Relaxed crystal structures

MgAl2O4 (P21/m), relaxed in r2SCAN:
{"group": "P2_1/m", "cell": {"a": 5.544, "b": 3.742, "c": 6.382, "beta": 92.59}, "sites": [["Mg", "2e", 0.2801, 0.25, 0.431], ["Al", "2e", 0.3683, 0.25, 0.8686], ["Al", "2e", 0.8733, 0.25, 0.8709], ["O", "2e", 0.1087, 0.25, 0.6855], ["O", "2e", 0.1344, 0.25, 0.0934], ["O", "2e", 0.6067, 0.25, 0.6638], ["O", "2e", 0.6295, 0.25, 0.0721]]}

CaGa2O4 (P21/m), relaxed in r2SCAN:
{"group": "P2_1/m", "cell": {"a": 5.746, "b": 3.938, "c": 7.163, "beta": 101.46}, "sites": [["Ca", "2e", 0.2314, 0.25, 0.4259], ["Ga", "2e", 0.3458, 0.25, 0.8643], ["Ga", "2e", 0.8439, 0.25, 0.8837], ["O", "2e", 0.0398, 0.25, 0.6858], ["O", "2e", 0.1445, 0.25, 0.0782], ["O", "2e", 0.5566, 0.25, 0.6805], ["O", "2e", 0.6411, 0.25, 0.0731]]}

SrAl2O4 (P21/m), relaxed in r2SCAN:
{"group": "P2_1/m", "cell": {"a": 5.619, "b": 3.829, "c": 7.344, "beta": 101.09}, "sites": [["Sr", "2e", 0.2303, 0.25, 0.4254], ["Al", "2e", 0.3476, 0.25, 0.8777], ["Al", "2e", 0.8455, 0.25, 0.8945], ["O", "2e", 0.0465, 0.25, 0.7112], ["O", "2e", 0.1426, 0.25, 0.069], ["O", "2e", 0.5591, 0.25, 0.7084], ["O", "2e", 0.6409, 0.25, 0.0684]]}

SrGa2O4 (P21/m), relaxed in r2SCAN:
{"group": "P2_1/m", "cell": {"a": 5.812, "b": 4.019, "c": 7.43, "beta": 101.3}, "sites": [["Sr", "2e", 0.2297, 0.25, 0.4225], ["Ga", "2e", 0.3465, 0.25, 0.8711], ["Ga", "2e", 0.8445, 0.25, 0.8912], ["O", "2e", 0.0424, 0.25, 0.6997], ["O", "2e", 0.1441, 0.25, 0.0713], ["O", "2e", 0.5582, 0.25, 0.6957], ["O", "2e", 0.64, 0.25, 0.0707]]}

BaGa2O4 (P21/m), relaxed in r2SCAN:
{"group": "P2_1/m", "cell": {"a": 5.859, "b": 4.115, "c": 7.775, "beta": 100.96}, "sites": [["Ba", "2e", 0.2284, 0.25, 0.4196], ["Ga", "2e", 0.3482, 0.25, 0.8792], ["Ga", "2e", 0.8459, 0.25, 0.8988], ["O", "2e", 0.0471, 0.25, 0.7167], ["O", "2e", 0.1435, 0.25, 0.0661], ["O", "2e", 0.5609, 0.25, 0.713], ["O", "2e", 0.6388, 0.25, 0.0673]]}
